Relaxed surfaces of In (P-6m2)

Miller indices refer to the conventional cell with roughly a = 6.7 Å, c = 38.8 Å. A slab's termination, or an adsorbate's site, needn't be the most stable one. Unless it was free, the lattice is the bulk crystal's, which may come from another functional.

A (0001) slab (In54), relaxed in r2SCAN+rVV10:
54
Lattice="6.6204 0 0 -3.3102 5.7335 0 0 0 50.6319" pbc="T T F"
In 0 0 7.019
In 0 3.822 9.228
In 1.719 0.993 9.322
In 4.901 0.993 9.322
In 3.31 3.748 9.322
In 0 1.923 11.948
In 3.31 1.911 11.946
In -1.645 4.772 11.948
In 1.645 4.772 11.948
In 0 0 14.588
In 3.31 0.009 14.569
In 1.663 2.862 14.569
In 4.957 2.862 14.569
In 0 3.822 17.226
In 1.66 0.958 17.268
In 4.96 0.958 17.268
In 3.31 3.817 17.268
In 0 1.916 19.943
In -1.65 4.775 19.943
In 1.65 4.775 19.943
In 3.31 1.911 19.981
In 0 0 22.579
In -1.653 2.868 22.626
In 1.653 2.868 22.626
In 0 5.731 22.626
In 1.646 0.951 25.316
In 4.974 0.951 25.316
In 0 3.822 25.316
In 3.31 3.832 25.316
In -1.653 2.868 28.006
In 1.653 2.868 28.006
In 0 5.731 28.006
In 0 0 28.053
In 0 1.916 30.689
In 3.31 1.911 30.651
In -1.65 4.775 30.689
In 1.65 4.775 30.689
In 1.66 0.958 33.364
In 4.96 0.958 33.364
In 0 3.822 33.406
In 3.31 3.817 33.364
In 0 0 36.044
In 3.31 0.009 36.063
In 1.663 2.862 36.063
In 4.957 2.862 36.063
In 0 1.923 38.684
In 3.31 1.911 38.686
In -1.645 4.772 38.684
In 1.645 4.772 38.684
In 1.719 0.993 41.31
In 4.901 0.993 41.31
In 3.31 3.748 41.31
In 0 3.822 41.404
In 0 0 43.613

A (10-10) slab (In108), relaxed in r2SCAN+rVV10 with the first 54 atoms held:
108
Lattice="6.6204 0 0 0 39.0519 0 0 0 28.821" pbc="T T F"
In 0 5.934 11.92
In 0 33.118 11.92
In 3.31 6.156 11.95
In 0 14.109 11.957
In 3.31 14.089 11.95
In 0 24.943 11.957
In 3.31 24.963 11.95
In 3.31 32.896 11.95
In 1.781 3.416 12.833
In 4.84 3.416 12.833
In 1.781 35.635 12.833
In 4.84 35.635 12.833
In 1.646 11.374 12.911
In 4.975 11.374 12.911
In 1.659 19.526 12.903
In 4.961 19.526 12.903
In 1.646 27.678 12.911
In 4.975 27.678 12.911
In 0 1.38 13.861
In 0 8.567 13.861
In 3.31 8.702 13.885
In 0 16.815 13.861
In 3.31 16.805 13.861
In 0 22.237 13.861
In 3.31 22.247 13.861
In 3.31 30.35 13.885
In 0 30.485 13.861
In 0 37.672 13.861
In 1.681 5.934 14.832
In 4.939 5.934 14.832
In 1.649 14.109 14.814
In 4.971 14.109 14.814
In 1.649 24.943 14.814
In 4.971 24.943 14.814
In 1.681 33.118 14.832
In 4.939 33.118 14.832
In 3.31 3.094 15.773
In 0 11.374 15.762
In 3.31 11.437 15.773
In 0 19.526 15.777
In 3.31 19.526 15.773
In 3.31 27.615 15.773
In 0 27.678 15.762
In 3.31 35.958 15.773
In 0 3.416 15.918
In 0 35.635 15.918
In 1.676 8.702 16.716
In 4.945 8.702 16.716
In 1.655 16.805 16.728
In 4.965 16.805 16.728
In 1.655 22.247 16.728
In 4.965 22.247 16.728
In 1.676 30.35 16.716
In 4.945 30.35 16.716
In 1.653 19.526 7.229
In 4.968 19.526 7.229
In 0 16.916 8.291
In 3.31 16.927 8.311
In 0 22.136 8.291
In 3.31 22.125 8.311
In 1.66 14.221 9.128
In 4.961 14.221 9.128
In 1.66 24.83 9.128
In 4.961 24.83 9.128
In 0 11.47 10.008
In 3.31 11.472 10.045
In 0 27.582 10.008
In 3.31 27.58 10.045
In 0 19.526 10.139
In 3.31 19.526 10.155
In 1.642 8.755 11.042
In 4.979 8.755 11.042
In 1.642 30.296 11.042
In 4.979 30.296 11.042
In 1.649 16.835 11.131
In 4.971 16.835 11.131
In 1.649 22.217 11.131
In 4.971 22.217 11.131
In 3.31 5.883 17.537
In 0 6.11 17.509
In 0 32.942 17.509
In 3.31 33.169 17.537
In 0 14.048 17.621
In 3.31 14.107 17.631
In 3.31 24.945 17.631
In 0 25.004 17.621
In 1.556 3.328 18.49
In 5.065 3.328 18.49
In 1.556 35.724 18.49
In 5.065 35.724 18.49
In 1.685 11.394 18.615
In 4.936 11.394 18.615
In 1.685 27.657 18.615
In 4.936 27.657 18.615
In 3.31 8.6 19.5
In 0 8.766 19.535
In 0 30.286 19.535
In 3.31 30.452 19.5
In 3.31 1.405 19.822
In 3.31 37.647 19.822
In 1.591 6.066 20.273
In 5.029 6.066 20.273
In 1.591 32.986 20.273
In 5.029 32.986 20.273
In 0 3.428 21.317
In 0 35.624 21.317
In 3.31 3.813 21.561
In 3.31 35.238 21.561

A (10-12) slab (In108), relaxed in r2SCAN+rVV10 with the first 46 atoms held:
108
Lattice="6.6204 0 0 0 40.7006 0 0 0 24.9677" pbc="T T F"
In 0 12.903 10.522
In 3.31 12.893 10.52
In 1.629 29.888 10.546
In 4.991 29.888 10.546
In 1.649 10.038 10.674
In 4.971 10.038 10.674
In 0 7.147 10.813
In 3.31 7.205 10.841
In 3.31 34.531 10.897
In 1.676 4.314 10.976
In 4.945 4.314 10.976
In 0 21.239 10.985
In 3.31 21.259 10.984
In 3.31 1.394 11.096
In 0 1.599 11.187
In 1.53 39.422 11.262
In 5.091 39.422 11.262
In 1.634 26.701 11.574
In 4.986 26.701 11.574
In 3.31 37.179 11.675
In 0 18.106 12.05
In 3.31 18.115 12.053
In 0 32.348 12.248
In 3.31 31.997 12.297
In 1.646 23.594 12.671
In 4.975 23.594 12.671
In 0 14.964 13.125
In 3.31 14.966 13.12
In 3.31 28.871 13.219
In 1.655 12.086 13.27
In 4.965 12.086 13.27
In 0 29.093 13.253
In 0 9.211 13.422
In 3.31 9.227 13.434
In 1.664 6.335 13.579
In 4.956 6.335 13.579
In 3.31 3.374 13.7
In 1.649 20.434 13.726
In 4.971 20.434 13.726
In 0 3.496 13.761
In 1.629 0.574 13.889
In 4.991 0.574 13.889
In 0 38.285 13.992
In 3.31 38.553 14.222
In 3.31 25.883 14.359
In 0 26.019 14.374
In 1.662 25.03 7.339
In 4.958 25.03 7.339
In 0 16.661 7.628
In 3.31 16.678 7.625
In 0 30.34 7.723
In 0 10.946 7.949
In 1.66 13.876 7.874
In 4.96 13.876 7.874
In 3.31 30.492 7.858
In 3.31 10.941 7.952
In 1.643 8.057 8.101
In 4.977 8.057 8.101
In 3.31 5.303 8.24
In 1.674 21.95 8.191
In 4.946 21.95 8.191
In 0 5.181 8.294
In 1.709 2.446 8.39
In 4.912 2.446 8.39
In 0 40.468 8.553
In 3.31 27.5 8.747
In 3.31 40.154 8.67
In 0 27.425 8.801
In 1.652 18.966 9.202
In 4.969 18.966 9.202
In 1.496 32.753 9.362
In 5.125 32.753 9.362
In 0 24.264 9.998
In 3.31 24.333 10.039
In 1.646 15.839 10.419
In 4.975 15.839 10.419
In 1.66 17.389 14.669
In 4.96 17.389 14.669
In 1.825 31.035 14.957
In 4.796 31.035 14.957
In 0 33.311 15.034
In 0 22.815 15.495
In 3.31 22.78 15.497
In 1.654 14.249 15.88
In 4.966 14.249 15.88
In 0 36.038 15.935
In 0 11.402 15.992
In 3.31 11.432 16
In 1.672 8.508 16.121
In 4.948 8.508 16.121
In 3.31 5.589 16.282
In 0 5.663 16.341
In 1.638 28.058 16.258
In 4.982 28.058 16.258
In 1.634 2.765 16.418
In 4.987 2.765 16.418
In 0 19.79 16.526
In 3.31 19.784 16.52
In 0 40.599 16.534
In 3.31 0.133 16.737
In 1.825 38.091 16.994
In 4.795 38.091 16.994
In 1.655 25.098 17.097
In 4.966 25.098 17.097
In 0 16.669 17.339
In 3.31 16.669 17.345
In 0 30.573 17.58
In 3.31 30.313 17.725

A (11-26) slab (In216), relaxed in r2SCAN+rVV10 with the first 82 atoms held:
216
Lattice="11.4669 0 0 0 43.8123 0 0 0 26.1496" pbc="T T F"
In 3.822 4.192 10.883
In 0.95 22.416 10.877
In 0 33.579 10.974
In 2.879 1.013 11.1
In 8.612 0.994 11.137
In 1.904 19.232 11.105
In 7.645 19.249 11.114
In 7.675 41.598 11.339
In 2.867 16.078 11.358
In 8.6 16.078 11.358
In 6.762 31.07 11.414
In 1.911 41.796 11.44
In 3.817 12.903 11.6
In 9.556 12.903 11.6
In 1.028 30.956 11.638
In 1.028 38.661 11.561
In 2.867 9.727 11.841
In 8.6 9.727 11.841
In 1.911 27.821 11.759
In 6.762 38.547 11.785
In 7.675 28.019 11.86
In 1.904 6.573 12.094
In 7.645 6.556 12.085
In 2.879 24.792 12.099
In 8.612 24.811 12.062
In 0 36.039 12.225
In 0.95 3.389 12.322
In 6.684 3.381 12.338
In 3.822 21.613 12.316
In 9.566 21.669 12.345
In 5.733 0.133 12.533
In 11.443 0.253 12.594
In 4.781 18.479 12.585
In 10.515 18.484 12.575
In 0 15.328 12.833
In 5.733 15.319 12.829
In 4.763 40.836 12.837
In 10.496 40.86 12.791
In 3.677 30.263 13.001
In 3.822 37.566 13.002
In 0.958 12.154 13.071
In 6.691 12.15 13.079
In 9.556 30.55 13.148
In 9.411 37.854 13.148
In 0 8.985 13.321
In 5.734 8.976 13.317
In 10.496 27.28 13.312
In 4.763 27.257 13.359
In 4.781 5.82 13.575
In 10.515 5.825 13.564
In 5.71 24.051 13.556
In 0 24.171 13.617
In 3.833 2.635 13.805
In 9.556 2.691 13.834
In 0.95 20.923 13.812
In 6.684 20.915 13.828
In 5.733 32.078 13.925
In 1.911 17.748 14.064
In 7.638 17.731 14.055
In 2.879 43.306 14.087
In 8.612 43.325 14.051
In 2.867 14.578 14.308
In 8.6 14.578 14.308
In 1.941 40.098 14.29
In 1.028 29.569 14.365
In 7.645 40.296 14.39
In 6.762 37.161 14.512
In 3.822 11.402 14.55
In 9.551 11.402 14.55
In 6.762 29.456 14.588
In 7.645 26.32 14.71
In 1.028 37.047 14.735
In 2.867 8.226 14.792
In 8.6 8.226 14.792
In 1.941 26.518 14.811
In 1.911 5.055 15.036
In 7.638 5.072 15.045
In 2.879 23.31 15.013
In 8.612 23.292 15.05
In 5.733 34.538 15.176
In 6.684 1.889 15.272
In 9.556 20.112 15.266
In 0.977 15.081 7.598
In 10.337 29.92 7.651
In 5.753 11.88 7.803
In 0.053 11.961 7.766
In 5.09 8.718 7.943
In 10.781 8.724 7.874
In 5.475 26.826 7.948
In 11.151 26.94 7.916
In 9.536 40.763 7.858
In 4.161 5.614 8.019
In 0.612 23.827 7.984
In 9.826 5.552 8.086
In 3.216 2.537 8.174
In 1.62 20.712 8.231
In 6.414 23.783 8.186
In 8.894 2.477 8.287
In 7.374 20.698 8.268
In 2.659 17.667 8.417
In 7.771 43.3 8.45
In 8.291 17.494 8.484
In 2.24 43.236 8.46
In 9.464 14.414 8.639
In 7.378 29.312 8.605
In 3.825 14.323 8.667
In 4.894 31.26 8.662
In 1.051 40.282 8.731
In 2.852 11.105 8.895
In 8.629 11.194 8.915
In 2.628 26.255 8.886
In 1.825 29.368 8.932
In 6.672 39.898 8.859
In 2.122 8.007 9.039
In 2.069 32.48 9.021
In 7.866 8.001 9.057
In 1.173 5 9.209
In 3.587 23.212 9.234
In 8.421 26.246 9.153
In 0.304 1.965 9.342
In 6.918 4.894 9.337
In 9.346 23.124 9.284
In 10.283 20.084 9.439
In 5.91 1.848 9.532
In 4.566 20.11 9.466
In 6.835 33.637 9.521
In 5.465 17.003 9.687
In 4.953 42.498 9.74
In 11.247 17.074 9.754
In 10.748 42.859 9.799
In 9.344 31.792 9.872
In 6.649 13.897 10.097
In 3.862 39.255 10.127
In 0.937 13.653 10.36
In 9.638 39.041 10.353
In 0.024 10.385 10.537
In 4.684 28.703 10.454
In 2.873 35.763 10.539
In 5.763 10.473 10.591
In 10.404 28.783 10.58
In 10.572 7.221 10.74
In 4.851 7.257 10.748
In 11.394 25.49 10.744
In 5.625 25.596 10.831
In 9.652 4.072 10.994
In 6.625 22.352 11.012
In 4.114 32.905 11.323
In 6.007 35.436 11.917
In 8.537 33.654 12.505
In 2.804 34.463 13.644
In 0.274 32.681 14.233
In 9.848 35.212 14.826
In 0.892 1.952 15.138
In 3.919 20.233 15.156
In 11.359 42.521 15.318
In 10.585 17.048 15.401
In 4.839 17.083 15.41
In 5.661 42.627 15.406
In 0.03 13.831 15.559
In 5.758 13.919 15.613
In 8.607 32.353 15.611
In 4.671 39.334 15.57
In 10.417 39.414 15.696
In 6.67 10.652 15.79
In 3.904 29.076 15.797
In 9.595 28.862 16.023
In 0.915 10.407 16.053
In 3.611 36.325 16.277
In 5.514 7.231 16.396
In 5.014 25.258 16.35
In 10.687 25.619 16.41
In 11.199 7.301 16.462
In 0.176 22.457 16.618
In 1.101 34.48 16.628
In 4.55 4.22 16.71
In 10.3 4.194 16.683
In 1.185 19.41 16.812
In 6.037 22.34 16.808
In 9.321 1.093 16.916
In 3.612 1.18 16.866
In 6.906 19.304 16.94
In 2.688 41.871 16.996
In 2.132 16.303 17.092
In 7.855 16.298 17.111
In 7.803 35.636 17.129
In 2.895 13.11 17.235
In 7.558 38.749 17.218
In 8.586 13.2 17.255
In 0.939 28.219 17.29
In 8.361 41.861 17.264
In 6.784 27.834 17.419
In 3.73 9.891 17.511
In 9.559 9.981 17.482
In 10.627 36.857 17.488
In 1.645 38.804 17.545
In 8.393 6.638 17.732
In 2.558 6.81 17.665
In 2.038 24.817 17.7
In 7.974 24.881 17.69
In 1.64 3.606 17.881
In 7.353 3.593 17.918
In 3.16 21.827 17.862
In 0.681 0.521 17.963
In 8.949 21.768 17.976
In 9.895 18.69 18.131
In 4.093 18.752 18.064
In 6.346 0.477 18.166
In 10.824 15.586 18.206
In 5.418 41.177 18.234
In 11.208 41.29 18.202
In 0.019 12.424 18.347
In 5.048 15.581 18.275
In 3.802 27.353 18.292
In 5.787 12.344 18.384
In 4.604 38.197 18.499
In 6.711 9.224 18.552

A (20-21) slab (In216), relaxed in r2SCAN+rVV10 with the first 138 atoms held:
216
Lattice="6.6204 0 0 3.3102 78.3139 0 0 0 30.4618" pbc="T T F"
In 3.31 13.352 11.539
In 6.62 13.371 11.548
In 4.959 52.528 11.537
In 8.281 52.528 11.537
In 1.781 2.643 11.639
In 4.84 2.643 11.639
In 1.634 29.64 11.765
In 4.986 29.64 11.765
In 6.62 68.794 11.801
In 3.31 68.93 11.787
In 1.646 10.573 12.299
In 4.975 10.573 12.299
In 3.31 24.196 12.336
In 6.62 24.176 12.341
In 3.31 49.732 12.283
In 6.62 49.794 12.298
In 4.959 63.334 12.331
In 8.281 63.334 12.331
In 3.31 76.098 12.313
In 6.62 0.537 12.515
In 1.659 18.704 12.888
In 4.961 18.704 12.888
In 3.31 32.108 12.916
In 6.62 32.332 12.903
In 3.31 57.861 12.895
In 6.62 57.861 12.89
In 4.991 71.485 12.948
In 8.25 71.485 12.948
In 6.62 7.705 13.041
In 4.986 46.997 13.039
In 8.255 46.997 13.039
In 3.31 7.837 13.075
In 1.646 26.834 13.493
In 4.975 26.834 13.493
In 6.62 65.928 13.483
In 3.31 65.992 13.477
In 3.31 15.92 13.644
In 6.62 15.93 13.645
In 4.965 55.077 13.644
In 8.276 55.077 13.644
In 1.681 5.007 13.816
In 4.939 5.007 13.816
In 6.62 44.168 13.771
In 3.31 44.387 13.818
In 3.31 21.348 14.043
In 6.62 21.338 14.042
In 1.781 34.776 13.998
In 4.84 34.776 13.998
In 4.965 60.505 14.043
In 8.276 60.505 14.043
In 6.62 74.249 14.093
In 3.31 73.917 14.214
In 1.649 13.161 14.396
In 4.971 13.161 14.396
In 3.31 52.299 14.398
In 6.62 52.318 14.407
In 3.31 2.106 14.547
In 1.781 41.59 14.498
In 4.84 41.59 14.498
In 6.62 29.563 14.646
In 4.986 68.587 14.624
In 8.255 68.587 14.624
In 6.62 2.417 14.715
In 3.31 29.427 14.66
In 6.62 10.365 15.142
In 3.31 10.427 15.157
In 1.649 23.967 15.19
In 4.971 23.967 15.19
In 6.62 36.731 15.172
In 4.975 49.521 15.158
In 8.266 49.521 15.158
In 3.31 63.143 15.195
In 6.62 63.123 15.2
In 6.62 39.484 15.374
In 3.31 18.494 15.75
In 4.961 57.651 15.747
In 8.28 57.651 15.747
In 6.62 18.494 15.754
In 1.681 32.119 15.807
In 4.939 32.119 15.807
In 3.31 71.055 15.775
In 6.62 71.279 15.762
In 1.676 7.63 15.898
In 4.945 7.63 15.898
In 6.62 46.652 15.9
In 3.31 46.784 15.934
In 3.31 26.561 16.342
In 6.62 26.625 16.336
In 4.975 65.781 16.352
In 8.266 65.781 16.352
In 1.655 15.71 16.503
In 4.965 15.71 16.503
In 3.31 54.867 16.503
In 6.62 54.877 16.504
In 3.31 4.801 16.631
In 6.62 5.02 16.677
In 4.939 43.954 16.675
In 8.302 43.954 16.675
In 1.655 21.138 16.902
In 4.965 21.138 16.902
In 3.31 60.295 16.902
In 6.62 60.285 16.901
In 4.84 73.723 16.857
In 8.401 73.723 16.857
In 3.31 34.882 16.953
In 6.62 34.55 17.073
In 6.62 12.932 17.258
In 3.31 12.951 17.266
In 4.971 52.108 17.256
In 8.27 52.108 17.256
In 1.53 2.223 17.357
In 5.091 2.223 17.357
In 3.31 41.053 17.406
In 1.676 29.22 17.483
In 4.945 29.22 17.483
In 3.31 68.375 17.519
In 6.62 68.51 17.505
In 6.62 41.364 17.574
In 1.664 10.154 18.017
In 4.956 10.154 18.017
In 6.62 49.312 18.001
In 3.31 49.374 18.016
In 4.971 62.914 18.049
In 8.27 62.914 18.049
In 6.62 75.678 18.031
In 3.31 23.757 18.059
In 6.62 23.776 18.054
In 3.31 0.117 18.233
In 6.62 31.688 18.634
In 3.31 31.912 18.621
In 3.31 57.441 18.609
In 6.62 57.441 18.613
In 4.939 71.066 18.666
In 8.302 71.066 18.666
In 3.31 7.285 18.759
In 6.62 7.417 18.793
In 4.945 46.577 18.757
In 8.296 46.577 18.757
In 1.644 19.12 7.26
In 4.974 19.121 7.259
In 3.311 16.446 8.111
In 6.619 16.429 8.095
In 3.31 21.641 8.501
In 6.62 21.661 8.484
In 4.961 60.705 8.57
In 8.28 60.711 8.561
In 1.663 13.681 8.729
In 4.961 13.682 8.731
In 8.286 68.821 9.048
In 4.951 68.82 9.05
In 3.314 10.849 9.446
In 6.623 10.873 9.433
In 1.661 24.289 9.506
In 4.959 24.289 9.506
In 3.307 63.427 9.516
In 6.618 63.427 9.539
In 4.964 57.977 10.041
In 8.287 57.986 10.037
In 6.621 71.485 9.983
In 3.31 18.905 10.148
In 6.619 18.903 10.139
In 3.312 71.599 10.054
In 1.644 8.071 10.24
In 4.983 8.071 10.241
In 3.31 26.986 10.648
In 6.62 26.957 10.616
In 4.952 66.081 10.552
In 8.281 66.083 10.555
In 3.304 55.293 10.842
In 6.62 55.317 10.835
In 3.312 5.366 10.92
In 1.65 16.15 10.917
In 4.97 16.151 10.919
In 6.621 5.263 10.986
In 5.106 74.056 11.17
In 8.137 74.057 11.165
In 1.651 21.518 11.315
In 4.972 21.518 11.315
In 6.621 60.661 11.342
In 3.306 60.671 11.351
In 3.31 65.594 19.078
In 6.621 65.679 19.07
In 1.674 26.411 19.176
In 4.946 26.414 19.176
In 4.965 54.627 19.297
In 8.272 54.624 19.298
In 1.612 4.705 19.431
In 5.006 4.704 19.43
In 3.249 43.749 19.357
In 6.555 43.925 19.381
In 5.056 34.417 19.648
In 1.557 34.431 19.651
In 3.308 73.69 19.665
In 6.617 73.371 19.909
In 4.906 41.081 19.971
In 3.304 51.899 20.1
In 6.622 51.866 20.07
In 6.618 1.993 20.185
In 8.157 41.001 20.213
In 3.309 29.116 20.305
In 3.306 2.229 20.374
In 6.622 28.92 20.402
In 3.309 36.481 20.82
In 4.931 49.126 20.861
In 8.28 49.07 20.862
In 1.614 31.582 21.359
In 5.013 31.572 21.364
In 3.355 46.271 21.546
In 6.579 46.412 21.641
In 3.523 39.152 21.781
In 8.147 43.763 22.06
In 4.865 43.5 22.165
In 3.313 33.941 22.536
In 6.618 34.201 22.45
In 5.856 40.666 22.864
In 2.132 41.187 23.416

A (10-12) slab (In108), relaxed in r2SCAN+rVV10 with the first 54 atoms held:
108
Lattice="6.6204 0 0 0 40.7006 0 0 0 27.9902" pbc="T T F"
In 1.659 15.774 11.464
In 4.961 15.774 11.464
In 0 12.903 11.62
In 3.31 12.893 11.617
In 1.629 29.888 11.643
In 4.991 29.888 11.643
In 1.649 10.038 11.771
In 4.971 10.038 11.771
In 0 7.147 11.91
In 3.31 7.205 11.938
In 3.31 34.531 11.995
In 1.676 4.314 12.073
In 4.945 4.314 12.073
In 0 21.239 12.083
In 3.31 21.259 12.082
In 3.31 1.394 12.193
In 0 1.599 12.284
In 1.53 39.422 12.36
In 5.091 39.422 12.36
In 1.634 26.701 12.671
In 4.986 26.701 12.671
In 3.31 37.179 12.772
In 0 18.106 13.148
In 3.31 18.115 13.15
In 0 32.348 13.346
In 3.31 31.997 13.394
In 1.646 23.594 13.769
In 4.975 23.594 13.769
In 0 14.964 14.222
In 3.31 14.966 14.217
In 3.31 28.871 14.317
In 1.655 12.086 14.368
In 4.965 12.086 14.368
In 0 29.093 14.351
In 0 9.211 14.519
In 3.31 9.227 14.531
In 1.664 6.335 14.676
In 4.956 6.335 14.676
In 3.31 3.374 14.797
In 1.649 20.434 14.824
In 4.971 20.434 14.824
In 0 3.496 14.858
In 1.629 0.574 14.987
In 4.991 0.574 14.987
In 0 38.285 15.089
In 3.31 38.553 15.319
In 3.31 25.883 15.456
In 0 26.019 15.471
In 1.655 17.307 15.901
In 4.965 17.307 15.901
In 1.781 31.251 15.936
In 4.84 31.251 15.936
In 3.31 22.727 16.496
In 0 22.791 16.504
In 1.649 27.948 7.376
In 4.971 27.948 7.376
In 1.664 24.926 8.4
In 4.956 24.926 8.4
In 0 30.401 8.817
In 3.31 30.459 8.834
In 1.665 21.812 9.328
In 4.956 21.812 9.328
In 0 27.389 10.085
In 3.31 27.416 10.091
In 1.651 18.764 10.361
In 4.969 18.764 10.361
In 1.503 32.765 10.448
In 5.117 32.765 10.448
In 0 24.232 11.07
In 3.31 24.251 11.078
In 1.808 35.86 15.773
In 4.812 35.86 15.773
In 0 33.617 15.977
In 1.656 14.275 16.814
In 4.964 14.275 16.814
In 3.31 11.373 16.945
In 0 11.35 16.966
In 1.662 8.463 17.123
In 4.958 8.463 17.123
In 1.614 28.287 17.129
In 5.006 28.287 17.129
In 3.31 5.505 17.272
In 0 5.587 17.284
In 1.636 2.66 17.416
In 4.984 2.66 17.416
In 0 40.415 17.49
In 0 19.728 17.601
In 3.31 19.701 17.602
In 3.31 40.55 17.617
In 0 37.401 18.23
In 3.31 37.302 18.274
In 0 16.614 18.633
In 3.31 16.603 18.627
In 3.31 30.588 18.639
In 0 31.314 18.558
In 0 34.512 18.836
In 3.31 13.448 19.457
In 0 13.492 19.463
In 1.668 10.543 19.613
In 4.953 10.543 19.613
In 3.31 7.552 19.767
In 0 7.662 19.803
In 0 1.627 20.037
In 1.619 4.666 19.954
In 5.001 4.666 19.954
In 3.31 1.857 20.118
In 1.678 39.456 20.136
In 4.942 39.456 20.136

A (10-11) slab (In108), relaxed in r2SCAN+rVV10 with the first 45 atoms held:
108
Lattice="6.6204 0 0 3.3102 39.4705 0 0 0 27.8206" pbc="T T F"
In 3.31 4.702 11.451
In 3.31 18.208 11.507
In 6.62 18.208 11.502
In 1.781 1.864 11.926
In 4.84 1.864 11.926
In 1.655 15.377 12.052
In 4.965 15.377 12.052
In 3.31 36.439 12.247
In 4.991 31.793 12.546
In 8.25 31.793 12.546
In 3.31 12.552 12.603
In 6.62 12.57 12.613
In 3.31 39.17 12.648
In 6.62 26.211 12.677
In 3.31 26.275 12.676
In 4.965 20.762 12.843
In 8.276 20.762 12.843
In 1.646 9.726 13.159
In 4.975 9.726 13.159
In 6.62 6.811 13.692
In 3.31 6.94 13.735
In 6.62 34.466 13.889
In 4.986 28.781 14.008
In 8.255 28.781 14.008
In 3.31 34.126 13.985
In 3.31 23.31 14.183
In 6.62 23.29 14.187
In 1.681 4.064 14.27
In 4.939 4.064 14.27
In 1.659 17.792 14.336
In 4.961 17.792 14.336
In 3.31 1.118 14.788
In 3.31 14.961 14.888
In 6.62 14.971 14.89
In 6.62 1.416 14.978
In 3.31 31.159 15.335
In 6.62 31.383 15.337
In 1.649 12.155 15.439
In 4.971 12.155 15.439
In 4.975 25.857 15.528
In 8.266 25.857 15.528
In 3.31 20.345 15.679
In 6.62 20.336 15.678
In 6.62 9.312 15.98
In 3.31 9.373 16
In 4.95 21.391 7.373
In 8.277 21.401 7.399
In 1.644 18.546 8.644
In 4.94 18.542 8.619
In 4.967 29.322 8.599
In 8.297 29.332 8.612
In 3.3 23.968 8.675
In 6.595 23.958 8.675
In 3.313 15.81 9.27
In 6.613 15.85 9.262
In 6.628 31.953 9.606
In 3.338 32.019 9.731
In 1.655 13.032 9.797
In 4.979 13.025 9.807
In 4.956 26.512 9.829
In 8.262 26.503 9.829
In 6.602 21.069 10.149
In 3.316 21.074 10.159
In 3.33 10.193 10.377
In 6.642 10.208 10.357
In 1.626 7.37 10.909
In 4.973 7.407 10.929
In 8.185 34.456 10.931
In 5.152 34.493 11
In 3.33 29.248 11.369
In 6.629 29.201 11.353
In 6.597 4.518 11.477
In 4.954 23.636 11.465
In 8.263 23.626 11.456
In 1.67 6.51 16.421
In 4.966 6.482 16.426
In 8.355 33.865 16.55
In 4.883 33.85 16.554
In 3.392 3.62 16.928
In 6.623 28.547 16.918
In 6.716 3.793 16.959
In 4.984 22.931 16.983
In 8.257 22.932 16.985
In 3.31 17.447 17.082
In 6.622 17.454 17.086
In 3.311 28.349 17.066
In 1.718 0.916 17.346
In 5.065 0.81 17.58
In 1.665 14.554 17.638
In 4.982 14.569 17.649
In 4.884 30.944 18.079
In 8.328 30.954 18.062
In 6.628 35.712 18.058
In 6.609 11.714 18.219
In 6.615 25.648 18.233
In 3.318 11.746 18.263
In 3.307 25.474 18.261
In 4.942 8.82 18.765
In 1.673 8.918 18.782
In 6.357 38.346 19.073
In 3.265 6.007 19.177
In 6.677 6.145 19.288
In 3.298 33.527 19.32
In 6.612 33.071 19.496
In 5.111 3.481 19.613
In 1.775 3.197 19.721
In 0.696 0.335 20.183
In 4.435 0.83 20.789
